Relaxed surfaces of Hg2Mg4Si (P4/mmm)

Miller indices refer to the conventional cell with roughly a = 4.6 Å, c = 6.9 Å. A slab's termination, or an adsorbate's site, needn't be the most stable one. Unless it was free, the lattice is the bulk crystal's, which may come from another functional.

A (101) slab (8 Hg, 16 Mg and 4 Si atoms), relaxed in r2SCAN with the first 11 atoms held:
28
Lattice="4.5328 0 0 0 8.4647 0 0 0 28.7654" pbc="T T F"
Mg 0 3.173 11.855
Mg 2.266 7.688 12.035
Si 0 0.591 12.902
Hg 2.266 4.824 12.902
Mg 2.266 1.959 13.769
Mg 0 6.475 13.949
Hg 0 3.61 14.816
Mg 0 0.745 15.683
Mg 2.266 5.261 15.863
Hg 2.266 2.396 16.73
Si 0 6.629 16.73
Hg 0 8.446 7.073
Mg 2.266 1.636 8.235
Mg 0 5.611 8.156
Si 0 2.979 9.029
Hg 2.266 7.233 8.994
Mg 2.266 4.341 9.923
Mg 0 0.466 10.14
Hg 0 6.088 11.005
Mg 2.266 7.964 17.613
Mg 0 4.059 17.85
Hg 0 1.101 18.586
Mg 0 6.788 19.589
Mg 2.266 2.741 19.716
Si 0 4.155 20.622
Hg 2.266 8.324 20.714
Mg 2.266 5.497 21.181
Mg 0 1.45 21.457

A (101) slab (16 Hg, 32 Mg and 8 Si atoms), relaxed in r2SCAN:
56
Lattice="8.4647 0 0 0 9.0656 0 0 0 29.6325" pbc="T T F"
Hg 8.437 0 7.173
Mg 5.611 0 8.146
Mg 5.667 4.533 8.202
Mg 1.649 2.251 8.33
Mg 1.649 6.814 8.33
Hg 7.264 2.287 8.937
Hg 7.264 6.778 8.937
Si 2.971 4.533 8.99
Si 3.005 0 9.057
Mg 4.384 2.274 9.924
Mg 4.384 6.791 9.924
Mg 0.38 4.533 10.026
Mg 0.47 0 10.16
Hg 6.116 0 10.976
Hg 6.05 4.533 11.085
Mg 3.189 0 11.83
Mg 3.108 4.533 11.774
Mg 7.668 2.27 12.031
Mg 7.668 6.796 12.031
Si 0.563 0 12.894
Hg 4.784 2.279 12.926
Si 0.556 4.533 12.873
Hg 4.784 6.787 12.926
Mg 1.932 2.274 13.746
Mg 1.932 6.791 13.746
Mg 6.462 0 13.968
Mg 6.486 4.533 13.995
Hg 3.613 0 14.808
Hg 3.607 4.533 14.825
Mg 0.734 0 15.637
Mg 0.758 4.533 15.664
Mg 5.288 2.259 15.887
Mg 5.288 6.807 15.887
Hg 2.436 2.254 16.707
Si 6.657 4.533 16.738
Hg 2.436 6.811 16.707
Si 6.664 0 16.76
Mg 8.017 2.263 17.602
Mg 8.017 6.802 17.602
Mg 4.031 4.533 17.802
Mg 4.112 0 17.859
Hg 1.17 0 18.548
Hg 1.104 4.533 18.657
Mg 6.75 4.533 19.472
Mg 6.84 0 19.607
Mg 2.836 2.259 19.708
Mg 2.836 6.807 19.708
Si 4.249 0 20.642
Si 4.215 4.533 20.575
Hg 8.421 2.246 20.695
Hg 8.421 6.82 20.695
Mg 5.571 2.282 21.302
Mg 5.571 6.784 21.302
Mg 1.553 0 21.431
Mg 1.609 4.533 21.487
Hg 7.248 4.533 22.46

A (112) slab (10 Hg, 20 Mg and 5 Si atoms), relaxed in r2SCAN:
35
Lattice="6.4104 0 0 0 9.6019 0 0 0 24.0893" pbc="T T F"
Hg 0 5.408 6.781
Mg 1.662 2.828 7.144
Mg 4.748 2.828 7.144
Si 3.205 0.503 7.271
Hg 3.205 5.312 7.304
Mg 1.664 7.84 7.418
Mg 4.746 7.84 7.418
Mg 1.631 0.634 9.514
Mg 4.779 0.634 9.514
Hg 0 3.218 9.594
Hg 3.205 3.192 9.667
Si 0 7.96 9.664
Mg 1.581 5.711 9.791
Mg 4.829 5.711 9.791
Mg 1.612 8.141 11.914
Mg 4.798 8.141 11.914
Hg 0 1.043 12.045
Hg 3.205 1.043 12.045
Si 3.205 5.844 12.045
Mg 1.612 3.546 12.176
Mg 4.798 3.546 12.176
Mg 1.581 5.976 14.299
Mg 4.829 5.976 14.299
Si 0 3.727 14.425
Hg 3.205 8.495 14.422
Hg 0 8.47 14.495
Mg 1.631 1.451 14.575
Mg 4.779 1.451 14.575
Mg 1.664 3.848 16.671
Mg 4.746 3.848 16.671
Si 3.205 1.582 16.818
Hg 3.205 6.375 16.786
Mg 1.662 8.859 16.946
Mg 4.748 8.859 16.946
Hg 0 6.279 17.309
